Relaxed point defects in Cu4AlGa3Te8 (P-4)

Each is one defect in a periodic cell, named by the atoms that it adds and removes. Nearby atoms may have rearranged, and its site needn't be the most stable one. Unless it was free, the lattice is the bulk crystal's, which may come from another functional.

One Cu vacancy (Al8Cu31Ga24Te64, charge -1), relaxed in r2SCAN+rVV10:
127
Lattice="0 12.0083 -11.9537 12.0083 0 -11.9537 -12.0083 0 -11.9537" pbc="T T T"
Te 1.511 10.446 -31.396
Te 1.572 7.503 -28.396
Te -1.568 10.516 -28.395
Te 4.441 10.511 -28.392
Ga -0.002 9.005 -26.913
Te 1.509 4.556 -25.4
Te -1.498 7.444 -25.396
Te 4.507 7.45 -25.403
Te -4.507 10.565 -25.4
Te 1.502 10.563 -25.398
Te 7.522 10.564 -25.387
Al 2.975 2.987 -23.864
Cu 0.002 5.994 -23.912
Al -3.004 9.005 -23.911
Al 3.004 9.002 -23.905
Al 9.033 9.021 -23.864
Cu -6.014 12.006 -23.911
Te 1.406 1.428 -22.492
Te 10.599 10.581 -22.49
Te -1.439 4.481 -22.425
Te 4.569 4.505 -22.415
Te -4.564 7.508 -22.412
Te 1.44 7.503 -22.412
Te 7.438 7.502 -22.415
Te -7.452 10.502 -22.413
Te -1.442 10.505 -22.413
Te 4.566 10.505 -22.414
Cu 0.03 2.952 -20.965
Cu 11.974 9.056 -20.965
Ga 2.987 0.047 -20.946
Cu 6.006 3.006 -20.918
Ga -2.992 5.989 -20.931
Ga 3.001 5.992 -20.91
Ga 9.003 6.014 -20.909
Cu -6.007 9.01 -20.921
Cu -0.001 9.004 -20.917
Cu 6.002 9.002 -20.917
Ga 3.001 12.004 -20.909
Ga 9.017 11.961 -20.944
Te -1.512 1.562 -19.442
Te 4.51 1.572 -19.416
Te -4.5 4.434 -19.424
Te 1.495 4.41 -19.437
Te 7.514 4.431 -19.416
Te -7.51 7.575 -19.426
Te -1.505 7.566 -19.424
Te 4.495 7.572 -19.418
Te 10.512 7.595 -19.437
Te -4.499 10.434 -19.417
Te 1.498 10.438 -19.414
Te 7.497 10.434 -19.414
Ga 0 0 -17.96
Ga 6.017 0.011 -17.926
Cu -3.001 2.993 -17.939
Cu 3.003 3.002 -17.933
Ga -6.006 6.006 -17.94
Ga 0.009 5.995 -17.942
Ga 6.004 6.002 -17.935
Ga 11.997 6.011 -17.941
Cu -9.008 9.015 -17.94
Cu -2.994 9.006 -17.926
Cu 3 9.007 -17.923
Cu 9.006 9.004 -17.932
Ga 5.989 11.997 -17.926
Te -4.441 1.495 -16.437
Te 1.569 1.491 -16.441
Te 7.599 1.483 -16.411
Te -7.573 4.508 -16.437
Te -1.572 4.503 -16.442
Te 4.438 4.504 -16.434
Te 10.442 4.51 -16.434
Te -4.435 7.499 -16.437
Te 1.568 7.494 -16.434
Te 7.572 7.498 -16.434
Te -1.563 10.5 -16.417
Te 4.409 10.52 -16.413
Ga 0.005 3.005 -14.959
Ga 6.019 3.004 -14.954
Ga 5.992 9.003 -14.956
Cu -3.004 0.001 -14.947
Cu 3.004 -0.001 -14.947
Cu 9.061 0.026 -14.894
Ga -6.019 2.989 -14.945
Ga 11.966 2.98 -14.913
Cu -9.008 6.005 -14.946
Cu -3 6.003 -14.946
Cu 3.007 6.005 -14.943
Cu 9.004 6.001 -14.942
Ga -5.989 9.02 -14.945
Ga 0.045 9.026 -14.914
Cu 2.949 11.979 -14.894
Te -7.522 1.444 -13.433
Te -1.5 1.445 -13.445
Te 4.508 1.443 -13.446
Te 10.604 1.385 -13.359
Te -4.506 4.558 -13.449
Te 1.5 4.564 -13.441
Te 7.508 4.559 -13.434
Te 4.503 7.448 -13.436
Te -1.508 7.452 -13.446
Te 1.407 10.618 -13.36
Cu -0.001 0 -11.957
Cu 6.013 0.002 -11.955
Al -3.003 3.005 -11.952
Al 3.006 3.003 -11.957
Al 9.034 2.96 -12
Cu -6.004 6.004 -11.961
Cu -0.004 6.013 -11.957
Cu 6.004 6.004 -11.955
Al 2.976 9.045 -12
Te -4.566 1.502 -10.462
Te 1.441 1.503 -10.46
Te 7.451 1.507 -10.458
Te -1.441 4.503 -10.457
Te 4.563 4.502 -10.457
Te 1.437 7.527 -10.471
Ga -3.005 0.002 -8.954
Cu 0 3.004 -8.963
Cu 6.004 2.999 -8.966
Ga 2.987 6.018 -8.976
Te -1.498 1.567 -7.462
Te 4.497 1.572 -7.464
Te 1.505 4.44 -7.469
Ga 0 -0.001 -5.954
Cu -2.999 2.997 -5.968
Cu 2.994 3.002 -5.971
Te 1.564 1.505 -4.463
